Relaxed structures from a DFT study of interstitial K at the 30° Shockley partial in Si (Fd-3m)

They can include metastable forms and reference structures, such as a clean host or a free molecule. Learned potentials proposed many of the starting structures, and made any amorphous part.

The defect in the perfect supercell (KSi576, charge -1), relaxed in r2SCAN:
577
Lattice="20.0042 -18.8602 0 20.0042 18.8602 0 0 0 15.3993" pbc="T T T"
Si 20.003 -16.499 0.001
Si 22.225 -15.718 0.002
Si 22.228 -13.359 0.002
Si 15.565 -13.338 0.002
Si 17.789 -12.56 0.001
Si 24.45 -12.578 0.001
Si 11.112 -10.205 0
Si 17.789 -10.206 0.001
Si 24.451 -10.217 0.004
Si 13.337 -9.424 0
Si 20.012 -9.426 0
Si 26.672 -9.44 -0.001
Si 13.338 -7.069 0
Si 20.015 -7.071 -0.001
Si 8.886 -6.284 0
Si 15.563 -6.287 0
Si 22.238 -6.285 -0.001
Si 8.887 -3.929 0
Si 15.563 -3.932 0
Si 22.238 -3.928 0
Si 17.788 -3.15 0
Si 4.434 -3.146 -0.001
Si 11.112 -3.148 0
Si 24.461 -3.141 -0.001
Si 4.437 -0.791 0
Si 11.113 -0.793 0
Si 17.788 -0.795 0
Si 24.456 -0.782 0.001
Si 31.089 -0.651 0.047
Si -0.002 0 0.004
Si 6.661 -0.01 0.001
Si 13.337 -0.011 0
Si 20.009 -0.004 0
Si 26.676 0.009 0.003
Si 33.344 0.051 0.006
Si 6.661 2.344 0.001
Si 13.338 2.343 0.001
Si 20.007 2.353 0
Si 26.674 2.368 0.002
Si 33.346 2.398 0.011
Si 8.885 3.122 0.002
Si 15.564 3.119 0.003
Si 22.228 3.143 0
Si 28.89 3.173 0.007
Si 35.572 3.17 0.001
Si 8.882 5.473 0.001
Si 15.564 5.471 0.007
Si 22.225 5.501 0
Si 28.89 5.524 0.003
Si 11.108 6.245 0.011
Si 17.78 6.276 0.002
Si 24.447 6.29 0
Si 31.116 6.3 0.001
Si 11.111 8.593 0.007
Si 17.777 8.634 0.003
Si 24.445 8.648 0
Si 13.365 9.296 0.047
Si 19.997 9.426 0.001
Si 26.666 9.439 0
Si 19.992 11.784 -0.001
Si 26.665 11.794 0
Si 22.215 12.572 0
Si 22.215 14.929 -0.001
Si 31.083 -2.98 0.064
Si 13.37 11.625 0.062
Si 18.892 -15.712 1.926
Si 18.894 -13.355 1.926
Si 25.561 -13.365 1.926
Si 14.449 -12.559 1.927
Si 21.117 -12.572 1.926
Si 14.45 -10.205 1.926
Si 21.117 -10.215 1.927
Si 27.785 -10.225 1.923
Si 9.999 -9.422 1.925
Si 16.674 -9.425 1.926
Si 23.339 -9.431 1.927
Si 9.999 -7.067 1.925
Si 16.676 -7.071 1.925
Si 23.348 -7.073 1.925
Si 30.012 -7.09 1.921
Si 12.224 -6.286 1.925
Si 18.901 -6.29 1.924
Si 25.573 -6.289 1.921
Si 32.231 -6.297 1.899
Si 5.548 -3.927 1.924
Si 12.225 -3.931 1.925
Si 18.902 -3.935 1.924
Si 25.574 -3.927 1.924
Si 32.227 -3.92 1.899
Si 7.773 -3.146 1.925
Si 14.45 -3.15 1.925
Si 21.124 -3.146 1.925
Si 27.799 -3.142 1.917
Si 34.446 -3.126 1.92
Si 1.111 -0.785 1.927
Si 7.776 -0.791 1.926
Si 14.45 -0.795 1.925
Si 21.121 -0.788 1.925
Si 27.785 -0.775 1.93
Si 34.448 -0.763 1.923
Si 3.332 -0.002 1.927
Si 10 -0.011 1.927
Si 16.675 -0.015 1.926
Si 23.342 0 1.926
Si 36.673 0.008 1.923
Si 10.001 2.343 1.927
Si 16.676 2.34 1.928
Si 3.333 2.356 1.926
Si 23.34 2.358 1.925
Si 36.674 2.366 1.924
Si 5.555 3.138 1.926
Si 12.227 3.12 1.93
Si 18.895 3.136 1.926
Si 25.561 3.15 1.927
Si 32.224 3.172 1.933
Si 12.23 5.471 1.933
Si 18.893 5.494 1.927
Si 25.559 5.508 1.926
Si 32.227 5.524 1.93
Si 7.78 6.277 1.924
Si 21.113 6.285 1.925
Si 27.778 6.304 1.928
Si 21.111 8.643 1.925
Si 27.779 8.658 1.926
Si 10.006 9.406 1.923
Si 16.669 9.418 1.93
Si 23.332 9.432 1.925
Si 16.654 11.785 1.916
Si 23.329 11.789 1.924
Si 18.879 12.571 1.923
Si 25.551 12.579 1.924
Si 18.881 14.933 1.92
Si 21.105 15.716 1.924
Si 29.976 0.09 1.975
Si 29.988 2.426 1.954
Si 14.466 6.218 1.954
Si 14.478 8.554 1.974
Si 26.677 -9.435 3.849
Si 26.681 -7.076 3.848
Si 8.886 -6.283 3.849
Si 15.562 -6.288 3.85
Si 22.235 -6.289 3.85
Si 28.904 -6.291 3.845
Si 8.887 -3.928 3.85
Si 15.564 -3.934 3.849
Si 22.236 -3.931 3.85
Si 28.903 -3.931 3.845
Si 35.553 -3.925 3.845
Si 17.789 -3.155 3.848
Si 4.438 -3.142 3.85
Si 24.459 -3.144 3.849
Si 31.122 -3.141 3.838
Si 17.789 -0.802 3.847
Si 31.112 -0.773 3.848
Si 37.781 -0.782 3.848
Si 20.007 -0.006 3.849
Si 33.335 0.011 3.85
Si 20.008 2.352 3.85
Si 22.228 3.143 3.849
Si 35.56 3.149 3.849
Si 8.894 5.494 3.849
Si 22.226 5.501 3.849
Si 24.446 6.292 3.849
Si 11.119 8.633 3.85
Si 24.446 8.65 3.849
Si 13.342 9.417 3.848
Si 26.665 9.446 3.847
Si 13.331 11.785 3.838
Si 19.995 11.788 3.849
Si 26.664 11.799 3.848
Si 15.551 12.574 3.844
Si 22.218 12.574 3.85
Si 22.219 14.932 3.849
Si 17.773 15.719 3.848
Si 20 -18.859 3.85
Si 20.003 -16.501 3.85
Si 22.225 -15.717 3.85
Si 15.558 -13.353 3.85
Si 22.228 -13.36 3.85
Si 17.782 -12.571 3.85
Si 24.451 -12.576 3.85
Si 11.111 -10.202 3.852
Si 17.783 -10.214 3.851
Si 24.453 -10.218 3.85
Si 13.336 -9.423 3.851
Si 20.006 -9.431 3.851
Si 13.337 -7.069 3.85
Si 20.012 -7.075 3.85
Si 11.112 -3.148 3.85
Si 4.444 -0.786 3.851
Si 11.114 -0.794 3.851
Si 24.45 -0.785 3.853
Si 6.667 -0.003 3.851
Si 13.339 -0.015 3.852
Si 26.67 0.002 3.852
Si 13.341 2.339 3.854
Si 6.668 2.354 3.85
Si 26.671 2.364 3.852
Si 33.336 2.369 3.85
Si 8.892 3.136 3.85
Si 15.57 3.108 3.863
Si 28.881 3.187 3.87
Si 15.572 5.457 3.87
Si 28.884 5.536 3.862
Si 11.118 6.274 3.85
Si 17.782 6.279 3.852
Si 31.113 6.305 3.854
Si 17.784 8.641 3.852
Si 20.004 9.429 3.853
Si 18.89 -15.715 5.775
Si 18.893 -13.358 5.775
Si 25.563 -13.362 5.775
Si 14.446 -12.567 5.775
Si 21.116 -12.574 5.775
Si 14.447 -10.211 5.775
Si 21.119 -10.217 5.775
Si 27.789 -10.22 5.775
Si 9.997 -9.417 5.775
Si 16.67 -9.429 5.775
Si 23.342 -9.432 5.775
Si 9.999 -7.064 5.775
Si 16.674 -7.073 5.775
Si 23.347 -7.074 5.775
Si 30.012 -7.078 5.774
Si 12.224 -6.285 5.775
Si 18.899 -6.291 5.775
Si 25.571 -6.289 5.775
Si 32.233 -6.291 5.774
Si 5.551 -3.925 5.775
Si 12.225 -3.931 5.775
Si 18.9 -3.936 5.775
Si 25.57 -3.93 5.775
Si 32.225 -3.926 5.774
Si 14.451 -3.153 5.775
Si 7.775 -3.144 5.775
Si 21.122 -3.147 5.775
Si 27.794 -3.144 5.774
Si 34.446 -3.139 5.774
Si 1.107 -0.785 5.775
Si 7.779 -0.788 5.775
Si 14.453 -0.8 5.775
Si 21.116 -0.79 5.775
Si 27.787 -0.784 5.774
Si 34.444 -0.779 5.774
Si 3.331 0 5.775
Si 10.003 -0.006 5.775
Si 16.68 -0.029 5.775
Si 23.335 -0.001 5.775
Si 30.01 0.004 5.775
Si 36.669 0.003 5.775
Si 16.685 2.319 5.775
Si 3.333 2.357 5.775
Si 10.004 2.351 5.775
Si 23.337 2.358 5.775
Si 30.003 2.369 5.775
Si 36.671 2.362 5.775
Si 5.556 3.141 5.775
Si 12.228 3.131 5.775
Si 18.897 3.135 5.775
Si 25.557 3.149 5.775
Si 32.225 3.156 5.775
Si 12.228 5.488 5.775
Si 18.897 5.495 5.775
Si 25.557 5.508 5.774
Si 32.225 5.513 5.775
Si 7.783 6.281 5.775
Si 14.451 6.274 5.775
Si 21.117 6.285 5.775
Si 27.768 6.325 5.775
Si 14.444 8.639 5.775
Si 21.119 8.644 5.774
Si 27.773 8.673 5.775
Si 10.01 9.422 5.775
Si 16.667 9.427 5.775
Si 23.337 9.434 5.775
Si 16.66 11.788 5.774
Si 23.331 11.791 5.775
Si 18.883 12.574 5.774
Si 25.553 12.58 5.775
Si 18.883 14.933 5.774
Si 21.107 15.718 5.774
Si 20.001 -18.859 7.699
Si 20.003 -16.501 7.699
Si 22.225 -15.717 7.699
Si 15.558 -13.353 7.699
Si 22.228 -13.36 7.699
Si 17.781 -12.571 7.699
Si 24.451 -12.576 7.7
Si 11.111 -10.202 7.698
Si 17.783 -10.214 7.699
Si 24.453 -10.218 7.699
Si 13.336 -9.423 7.699
Si 20.006 -9.431 7.699
Si 26.677 -9.435 7.701
Si 13.337 -7.069 7.699
Si 20.012 -7.075 7.699
Si 26.681 -7.076 7.702
Si 8.886 -6.283 7.7
Si 15.562 -6.288 7.7
Si 22.235 -6.288 7.7
Si 28.904 -6.291 7.704
Si 8.887 -3.928 7.7
Si 15.564 -3.934 7.7
Si 22.236 -3.931 7.7
Si 28.903 -3.931 7.704
Si 35.554 -3.925 7.703
Si 17.789 -3.155 7.702
Si 4.438 -3.142 7.699
Si 11.112 -3.148 7.699
Si 24.459 -3.144 7.7
Si 31.122 -3.141 7.71
Si 4.444 -0.786 7.699
Si 11.114 -0.794 7.699
Si 17.789 -0.802 7.702
Si 24.45 -0.785 7.696
Si 31.112 -0.773 7.702
Si 37.781 -0.782 7.701
Si 6.667 -0.003 7.699
Si 13.339 -0.015 7.698
Si 20.007 -0.006 7.7
Si 26.67 0.002 7.697
Si 33.335 0.011 7.699
Si 13.341 2.339 7.696
Si 6.668 2.354 7.699
Si 20.008 2.352 7.7
Si 26.671 2.364 7.697
Si 33.335 2.369 7.699
Si 8.892 3.137 7.699
Si 15.57 3.107 7.687
Si 22.228 3.143 7.7
Si 35.56 3.149 7.7
Si 28.881 3.187 7.679
Si 8.894 5.494 7.7
Si 15.572 5.457 7.679
Si 22.226 5.501 7.7
Si 28.884 5.536 7.687
Si 11.118 6.275 7.7
Si 17.782 6.28 7.697
Si 24.446 6.292 7.7
Si 31.113 6.305 7.696
Si 11.119 8.633 7.7
Si 17.784 8.641 7.697
Si 24.446 8.649 7.7
Si 13.342 9.417 7.702
Si 20.004 9.428 7.696
Si 26.665 9.446 7.702
Si 13.331 11.785 7.71
Si 19.995 11.788 7.7
Si 26.664 11.799 7.701
Si 15.551 12.575 7.704
Si 22.218 12.575 7.699
Si 22.219 14.932 7.7
Si 17.773 15.719 7.701
Si 18.892 -15.712 9.624
Si 18.894 -13.355 9.624
Si 25.561 -13.365 9.624
Si 14.449 -12.559 9.623
Si 21.117 -12.572 9.623
Si 14.45 -10.205 9.623
Si 21.118 -10.215 9.623
Si 27.785 -10.225 9.627
Si 9.999 -9.422 9.625
Si 16.674 -9.425 9.624
Si 23.339 -9.432 9.623
Si 9.999 -7.067 9.625
Si 16.676 -7.071 9.624
Si 23.348 -7.073 9.625
Si 30.012 -7.09 9.628
Si 12.224 -6.286 9.625
Si 18.901 -6.29 9.625
Si 25.573 -6.289 9.628
Si 32.231 -6.297 9.649
Si 5.548 -3.927 9.625
Si 12.225 -3.931 9.625
Si 18.902 -3.935 9.626
Si 25.574 -3.928 9.626
Si 32.227 -3.919 9.649
Si 7.773 -3.146 9.624
Si 14.45 -3.15 9.625
Si 21.124 -3.146 9.625
Si 27.799 -3.142 9.632
Si 34.446 -3.126 9.628
Si 1.111 -0.785 9.622
Si 7.776 -0.791 9.624
Si 14.45 -0.795 9.625
Si 21.121 -0.788 9.624
Si 27.785 -0.775 9.619
Si 34.448 -0.763 9.626
Si 3.332 -0.002 9.623
Si 10 -0.011 9.623
Si 16.675 -0.015 9.624
Si 23.342 0 9.624
Si 36.673 0.008 9.627
Si 29.975 0.09 9.574
Si 10.001 2.343 9.623
Si 16.676 2.34 9.621
Si 3.333 2.356 9.623
Si 23.34 2.358 9.624
Si 29.988 2.426 9.596
Si 36.674 2.366 9.626
Si 5.555 3.138 9.624
Si 12.227 3.12 9.62
Si 18.895 3.136 9.623
Si 25.561 3.15 9.623
Si 32.224 3.172 9.617
Si 12.23 5.471 9.617
Si 18.893 5.494 9.623
Si 25.559 5.508 9.623
Si 32.227 5.524 9.62
Si 14.466 6.218 9.596
Si 7.78 6.277 9.626
Si 21.113 6.285 9.624
Si 27.778 6.304 9.621
Si 14.478 8.554 9.575
Si 21.111 8.643 9.624
Si 27.778 8.658 9.624
Si 10.006 9.406 9.627
Si 16.669 9.419 9.619
Si 23.332 9.432 9.625
Si 16.655 11.785 9.632
Si 23.329 11.789 9.625
Si 18.88 12.571 9.626
Si 25.551 12.579 9.626
Si 18.881 14.932 9.628
Si 21.106 15.716 9.625
Si 20.003 -16.499 11.548
Si 22.225 -15.718 11.547
Si 22.228 -13.359 11.548
Si 15.565 -13.338 11.547
Si 17.789 -12.56 11.549
Si 24.45 -12.578 11.549
Si 11.112 -10.205 11.549
Si 17.788 -10.206 11.549
Si 24.451 -10.217 11.545
Si 13.337 -9.424 11.549
Si 20.012 -9.426 11.55
Si 13.338 -7.069 11.549
Si 8.886 -6.284 11.55
Si 15.563 -6.287 11.549
Si 8.887 -3.929 11.549
Si 15.563 -3.932 11.55
Si 22.239 -3.928 11.55
Si 17.788 -3.15 11.55
Si 4.434 -3.146 11.55
Si 11.112 -3.148 11.549
Si 31.082 -2.978 11.484
Si 4.437 -0.791 11.55
Si 11.113 -0.793 11.549
Si 17.788 -0.795 11.549
Si 24.457 -0.783 11.548
Si 31.089 -0.649 11.502
Si -0.002 0 11.545
Si 6.661 -0.01 11.549
Si 13.337 -0.011 11.549
Si 20.009 -0.004 11.549
Si 26.676 0.009 11.546
Si 33.344 0.051 11.543
Si 6.661 2.344 11.549
Si 13.338 2.343 11.549
Si 20.007 2.353 11.549
Si 26.674 2.368 11.547
Si 33.346 2.399 11.539
Si 8.885 3.122 11.548
Si 15.564 3.119 11.547
Si 22.228 3.143 11.549
Si 28.89 3.173 11.543
Si 35.572 3.17 11.549
Si 8.882 5.473 11.549
Si 15.564 5.471 11.543
Si 22.225 5.501 11.549
Si 28.889 5.524 11.547
Si 11.108 6.245 11.539
Si 17.78 6.276 11.547
Si 24.447 6.29 11.549
Si 31.116 6.3 11.549
Si 11.111 8.594 11.543
Si 17.778 8.634 11.546
Si 24.445 8.648 11.549
Si 13.365 9.295 11.502
Si 19.997 9.426 11.548
Si 26.666 9.438 11.549
Si 13.371 11.624 11.485
Si 19.992 11.784 11.55
Si 26.665 11.794 11.549
Si 22.215 12.572 11.55
Si 26.672 -9.44 11.551
Si 20.015 -7.071 11.55
Si 26.691 -7.074 11.553
Si 22.238 -6.285 11.55
Si 28.921 -6.296 11.562
Si 28.921 -3.919 11.561
Si 35.536 -3.921 11.561
Si 24.461 -3.141 11.55
Si 37.786 -0.777 11.551
Si 15.532 12.563 11.561
Si 22.215 14.929 11.55
Si 17.762 15.717 11.553
Si 18.918 -15.678 13.474
Si 25.536 -13.399 13.475
Si 18.912 -13.33 13.474
Si 14.449 -12.562 13.474
Si 21.131 -12.557 13.475
Si 27.724 -10.304 13.475
Si 14.45 -10.207 13.474
Si 21.129 -10.204 13.474
Si 9.999 -9.422 13.474
Si 16.674 -9.426 13.475
Si 23.351 -9.424 13.474
Si 29.932 -7.237 13.474
Si 10 -7.067 13.475
Si 16.676 -7.07 13.475
Si 23.355 -7.068 13.474
Si 12.225 -6.286 13.475
Si 18.901 -6.288 13.475
Si 25.579 -6.283 13.474
K 32.218 -5.108 13.468
Si 5.549 -3.929 13.474
Si 12.225 -3.931 13.475
Si 18.901 -3.932 13.475
Si 25.577 -3.924 13.474
Si 7.773 -3.146 13.474
Si 14.45 -3.149 13.475
Si 21.124 -3.145 13.475
Si 27.796 -3.125 13.474
Si 34.523 -2.983 13.474
Si 32.23 -2.325 13.474
Si 1.099 -0.793 13.474
Si 7.775 -0.791 13.474
Si 14.45 -0.794 13.474
Si 21.122 -0.787 13.474
Si 27.789 -0.762 13.474
Si 34.507 -0.653 13.474
Si 3.32 -0.013 13.474
Si 10 -0.01 13.474
Si 16.675 -0.013 13.474
Si 23.344 0.001 13.474
Si 29.999 0.052 13.474
Si 36.734 0.087 13.474
Si 3.318 2.34 13.474
Si 10 2.345 13.475
Si 16.675 2.341 13.474
Si 23.341 2.359 13.474
Si 29.994 2.4 13.475
Si 36.708 2.422 13.474
Si 5.538 3.113 13.474
Si 12.225 3.127 13.474
Si 18.895 3.137 13.474
Si 25.563 3.149 13.474
Si 32.229 3.162 13.475
Si 12.225 5.481 13.475
Si 18.891 5.495 13.474
Si 25.559 5.507 13.474
Si 32.229 5.516 13.474
Si 7.745 6.22 13.475
Si 14.46 6.244 13.475
Si 21.113 6.284 13.474
Si 27.779 6.303 13.474
Si 14.455 8.591 13.475
Si 21.11 8.642 13.474
Si 27.779 8.657 13.474
Si 9.947 9.294 13.475
Si 16.665 9.405 13.474
Si 23.332 9.431 13.474
Si 12.223 10.969 13.473
Si 16.658 11.768 13.474
Si 23.329 11.788 13.474
Si 18.877 12.567 13.474
Si 25.552 12.576 13.474
Si 18.875 14.926 13.474
Si 21.099 15.711 13.474
Si 26.692 -7.074 15.396
Si 28.922 -6.296 15.387
Si 28.922 -3.919 15.387
Si 35.536 -3.921 15.386
Si 37.786 -0.777 15.398
Si 15.532 12.563 15.387
Si 17.762 15.717 15.395
